Relaxed structures: Fm-3m LiF(100) on Pm-3m BaSnO3(100)

2 cells of LiF(100) on 1 of BaSnO3(100), with [010] along [010]; the film is strained by +4.0% and +4.0% in the plane and −2.2% along its normal. The learned potential PET-MAD placed the film on the substrate, for up to three pairs of terminations. DFT then relaxed up to 6 Å on each side of the interface, with the rest of the substrate held and the rest of the film rigid, and the same atoms of each slab alone.

The interface (5 Ba, 18 F, 18 Li, 15 O and 5 Sn atoms), relaxed in r2SCAN+rVV10:
61
Lattice="4.1233 0 0 0 4.1233 0 0 0 50.4" pbc="T T F"
O 2.059 2.06 7.033
Ba 0.001 4.122 7.157
O 0 2.06 9.093
Sn 2.061 2.059 9.072
O 2.062 4.122 9.094
O 2.061 2.062 11.143
Ba 4.121 4.12 11.172
O 2.062 0 13.206
O 0 2.062 13.206
Sn 2.062 2.062 13.206
Ba 0 0 15.267
O 2.062 2.062 15.267
O 2.062 0 17.329
O 0 2.062 17.329
Sn 2.062 2.062 17.329
Ba 0 0 19.391
O 2.062 2.062 19.391
Sn 2.063 2.063 21.442
O 2.063 0.001 21.457
O 0.001 2.063 21.457
O 2.064 2.063 23.499
Ba 0.002 0.002 23.569
Sn 2.064 2.064 25.514
O 2.065 0.002 25.61
O 0.003 2.064 25.609
Li 2.064 0.003 27.715
Li 0.003 2.064 27.716
F 2.064 2.066 27.667
F 0.004 0.005 27.875
Li 0.004 0.002 29.715
F 2.064 0.007 29.721
F 0.003 2.067 29.721
Li 2.067 2.06 29.766
F 0.004 0.006 31.678
Li 2.063 0.003 31.67
Li 0.003 2.067 31.67
F 2.065 2.068 31.676
Li 0.003 0.006 33.617
F 2.064 0.006 33.617
F 0.003 2.067 33.617
Li 2.064 2.067 33.617
F 0.003 0.006 35.557
Li 2.064 0.006 35.557
Li 0.003 2.067 35.557
F 2.064 2.067 35.557
Li 0.003 0.006 37.497
F 2.064 0.006 37.497
F 0.003 2.067 37.497
Li 2.064 2.067 37.497
F 0.003 0.006 39.437
Li 2.064 0.006 39.437
Li 0.003 2.067 39.437
F 2.064 2.067 39.437
Li 0.015 0.012 41.392
F 2.063 0.004 41.38
F 0.001 2.066 41.38
Li 2.076 2.074 41.392
Li 2.067 0.006 43.288
Li 0.006 2.068 43.288
F 0.005 0.006 43.365
F 2.066 2.067 43.365

The strained slab of Fm-3m LiF(100) alone (18 F and 18 Li atoms), relaxed in r2SCAN+rVV10:
36
Lattice="4.1233 0 0 0 4.1233 0 0 0 28.8" pbc="T T F"
F 0.005 0.006 6.605
F 2.065 2.068 6.605
Li 2.063 0.004 6.666
Li 0.005 2.065 6.665
Li 0.003 0.002 8.559
F 2.065 0.008 8.576
F 0.003 2.069 8.576
Li 2.067 2.061 8.562
F 0.002 0.008 10.514
Li 2.064 0.004 10.517
F 2.066 2.069 10.513
Li 4.121 2.063 10.517
Li 0.002 0.008 12.461
F 2.063 0.008 12.461
F 0.002 2.069 12.461
Li 2.063 2.069 12.461
F 0.002 0.008 14.401
Li 2.063 0.008 14.401
Li 0.002 2.069 14.401
F 2.063 2.069 14.401
Li 0.002 0.008 16.341
F 2.063 0.008 16.341
F 0.002 2.069 16.341
Li 2.063 2.069 16.341
F 0.002 0.008 18.281
Li 2.063 0.008 18.281
Li 0.002 2.069 18.281
F 2.063 2.069 18.281
Li 0.014 0.014 20.235
F 2.062 0.006 20.224
F 0 2.067 20.224
Li 2.075 2.075 20.235
Li 2.066 0.008 22.132
Li 0.005 2.069 22.132
F 0.004 0.007 22.209
F 2.065 2.069 22.209

The interface (5 Ba, 18 F, 18 Li, 15 O and 5 Sn atoms), relaxed in r2SCAN+rVV10:
61
Lattice="4.1233 0 0 0 4.1233 0 0 0 50.4" pbc="T T F"
Sn 2.06 2.06 6.926
O 4.122 2.059 6.907
O 2.064 4.122 6.907
Ba 4.122 4.12 8.898
O 2.062 2.061 8.952
O 0.001 2.061 11.008
Sn 2.062 2.06 11.014
O 2.064 4.122 11.009
Ba 0 0 13.069
O 2.062 2.062 13.069
O 2.062 0 15.13
O 0 2.062 15.13
Sn 2.062 2.062 15.13
Ba 0 0 17.192
O 2.062 2.062 17.192
O 2.062 0 19.253
O 0 2.062 19.253
Sn 2.062 2.062 19.253
O 2.062 2.061 21.312
Ba 0 4.123 21.293
O 0.001 2.06 23.359
Sn 2.062 2.061 23.386
O 2.063 4.122 23.359
Ba 4.119 0.002 25.298
O 2.068 2.057 25.42
Li 2.082 2.049 27.384
F 0.025 2.042 27.787
F 2.08 4.104 27.786
Li 0.064 4.094 28.142
Li 0.024 2.038 29.841
F 2.089 2.041 29.843
Li 2.099 4.102 29.841
F 0.027 4.101 29.898
F 0.028 2.039 31.8
Li 2.089 2.04 31.784
Li 0.03 4.101 31.827
F 2.09 4.101 31.8
Li 0.029 2.039 33.747
F 2.091 2.039 33.747
F 0.029 4.1 33.747
Li 2.091 4.1 33.747
F 0.029 2.039 35.687
Li 2.091 2.039 35.687
Li 0.029 4.1 35.687
F 2.091 4.1 35.687
Li 0.029 2.039 37.627
F 2.091 2.039 37.627
F 0.029 4.1 37.627
Li 2.091 4.1 37.627
F 0.029 2.039 39.567
Li 2.091 2.039 39.567
Li 0.029 4.1 39.567
F 2.091 4.1 39.567
Li 0.041 2.045 41.522
F 2.089 2.037 41.51
F 0.028 4.098 41.51
Li 2.102 4.106 41.522
Li 2.093 2.039 43.418
Li 0.032 4.101 43.418
F 0.031 2.038 43.495
F 2.092 4.1 43.495
